Relaxed structures from a DFT study of these cases:
- solid C14H42Si7 (SMILES C[Si](C)(C)[Si]1([Si](C)(C)C)[Si](C)(C)[Si](C)(C)[Si](C)(C)[Si]1(C)C); molecular crystal, 2 formula units per primitive cell
- gaseous C14H42Si7 (SMILES C[Si](C)(C)[Si]1([Si](C)(C)C)[Si](C)(C)[Si](C)(C)[Si](C)(C)[Si]1(C)C); 2 formula units per primitive cell

They can include metastable forms, forms that only their symmetry keeps from distorting, and reference structures, such as a clean host or a free molecule. Many lattices were held, and may come from another functional.

The crystal (C14H42Si7), relaxed in rev-vdW-DF2 with the lattice free:
{"group": "C2", "cell": {"a": 16.31, "b": 10.948, "c": 16.267, "beta": 116.85}, "sites": [["C", "4c", 0.0042, 0.0839, 0.8668], ["C", "4c", 0.0166, 0.9702, 0.6382], ["C", "4c", 0.0949, 0.785, 0.2146], ["C", "4c", 0.0963, 0.2733, 0.3699], ["C", "4c", 0.1036, 0.3561, 0.7384], ["C", "4c", 0.1063, 0.7088, 0.8564], ["C", "4c", 0.1145, 0.6385, 0.4339], ["C", "4c", 0.121, 0.432, 0.1806], ["C", "4c", 0.1351, 0.3833, 0.0037], ["C", "4c", 0.1548, 0.6571, 0.6373], ["C", "4c", 0.1702, 0.993, 0.0472], ["C", "4c", 0.1726, 0.0797, 0.6039], ["C", "4c", 0.2383, 0.4509, 0.5764], ["C", "4c", 0.2388, 0.6016, 0.1267], ["H", "4c", 0.0029, 0.1753, 0.8946], ["H", "4c", 0.0182, 0.8822, 0.6062], ["H", "4c", 0.0487, 0.089, 0.8321], ["H", "4c", 0.0518, 0.6948, 0.4078], ["H", "4c", 0.0531, 0.9819, 0.3682], ["H", "4c", 0.0582, 0.3762, 0.1572], ["H", "4c", 0.065, 0.9641, 0.7122], ["H", "4c", 0.0662, 0.0627, 0.1857], ["H", "4c", 0.0781, 0.3183, 0.9871], ["H", "4c", 0.0807, 0.4462, 0.7507], ["H", "4c", 0.0846, 0.6196, 0.8216], ["H", "4c", 0.0846, 0.2142, 0.3106], ["H", "4c", 0.085, 0.8448, 0.2639], ["H", "4c", 0.0972, 0.7203, 0.6223], ["H", "4c", 0.1085, 0.5777, 0.3774], ["H", "4c", 0.1112, 0.295, 0.7953], ["H", "4c", 0.113, 0.7725, 0.8072], ["H", "4c", 0.1201, 0.4983, 0.2311], ["H", "4c", 0.1221, 0.6973, 0.2494], ["H", "4c", 0.1237, 0.3609, 0.3598], ["H", "4c", 0.1312, 0.4174, 0.9384], ["H", "4c", 0.1477, 0.8272, 0.199], ["H", "4c", 0.1492, 0.2298, 0.4324], ["H", "4c", 0.1687, 0.6085, 0.7016], ["H", "4c", 0.1717, 0.3682, 0.7409], ["H", "4c", 0.173, 0.7005, 0.4493], ["H", "4c", 0.1747, 0.6966, 0.9151], ["H", "4c", 0.1766, 0.079, 0.085], ["H", "4c", 0.1804, 0.3707, 0.217], ["H", "4c", 0.1812, 0.9961, 0.5705], ["H", "4c", 0.1974, 0.1575, 0.5784], ["H", "4c", 0.1979, 0.9188, 0.0982], ["H", "4c", 0.1999, 0.3317, 0.0398], ["H", "4c", 0.2007, 0.0111, 0.396], ["H", "4c", 0.201, 0.041, 0.8386], ["H", "4c", 0.2143, 0.0001, 0.0123], ["H", "4c", 0.216, 0.7125, 0.6499], ["H", "4c", 0.2175, 0.0715, 0.6785], ["H", "4c", 0.2386, 0.3986, 0.5187], ["H", "4c", 0.2407, 0.6694, 0.1775], ["H", "4c", 0.2461, 0.3859, 0.6311], ["H", "4c", 0.2469, 0.6514, 0.072], ["Si", "2a", 0, 0.6355, 0], ["Si", "2b", 0, 0.4241, 0.5], ["Si", "4c", 0.0164, 0.2932, 0.6231], ["Si", "4c", 0.0185, 0.7672, 0.8937], ["Si", "4c", 0.0461, 0.9631, 0.9612], ["Si", "4c", 0.0483, 0.0999, 0.5802], ["Si", "4c", 0.1289, 0.5092, 0.0803], ["Si", "4c", 0.1313, 0.5475, 0.5392]]}

A free molecule (14 C, 42 H and 7 Si atoms), relaxed in rev-vdW-DF2:
63
pbc="F F F"
H 1.401 1.14 4.397
H 0.926 -0.377 3.596
H -0.159 1.033 3.547
H 3.591 -0.415 1.955
H 4.04 1.015 2.915
H 4.135 1.066 1.138
H 2.416 3.616 1.157
H 2.281 3.546 2.93
H 0.812 3.65 1.928
H 1.426 1.175 -4.38
H -0.161 1.003 -3.592
H 1.007 -0.339 -3.542
H 4.03 1.662 -1.118
H 3.948 1.554 -2.892
H 3.753 0.087 -1.9
H 0.315 3.614 -1.931
H 1.813 3.777 -2.88
H 1.869 3.85 -1.101
H -3.006 -2.279 2.699
H -3.215 -0.539 3.02
H -1.583 -1.214 2.818
H -5.04 -1.892 0.299
H -4.681 -0.725 -0.996
H -5.125 -0.144 0.628
H -2.807 -2.481 -2.734
H -1.141 -3.028 -3.047
H -1.481 -1.296 -2.837
H -1.148 -4.992 -0.666
H -2.847 -4.566 -0.348
H -1.641 -4.452 0.957
H -3.116 2.706 1.309
H -1.729 2.241 2.325
H -1.515 3.424 1.01
H -1.791 2.587 -1.973
H -3.381 1.916 -1.536
H -2.199 0.906 -2.398
H 2.047 -3.581 -1.315
H 3.065 -2.155 -1.001
H 1.873 -2.124 -2.324
H 2.168 -2.278 1.975
H 1.2 -3.701 1.523
H 0.436 -2.349 2.388
C 0.895 0.72 3.51
C 3.546 0.684 1.986
C 1.818 3.208 1.987
C 0.908 0.757 -3.499
C 3.519 1.162 -1.954
C 1.385 3.353 -1.955
C -2.621 -1.275 2.455
C -4.566 -0.921 0.081
C -1.749 -2.303 -2.481
C -1.803 -4.294 -0.12
C -2.034 2.495 1.298
C -2.307 1.679 -1.623
C 2.054 -2.479 -1.298
C 1.179 -2.602 1.616
Si 1.764 1.318 1.939
Si 1.655 1.48 -1.919
Si -2.735 -0.93 0.589
Si -1.447 -2.494 -0.615
Si -1.654 1.098 0.067
Si 0.751 -1.837 -0.073
Si 0.658 0.539 0.004
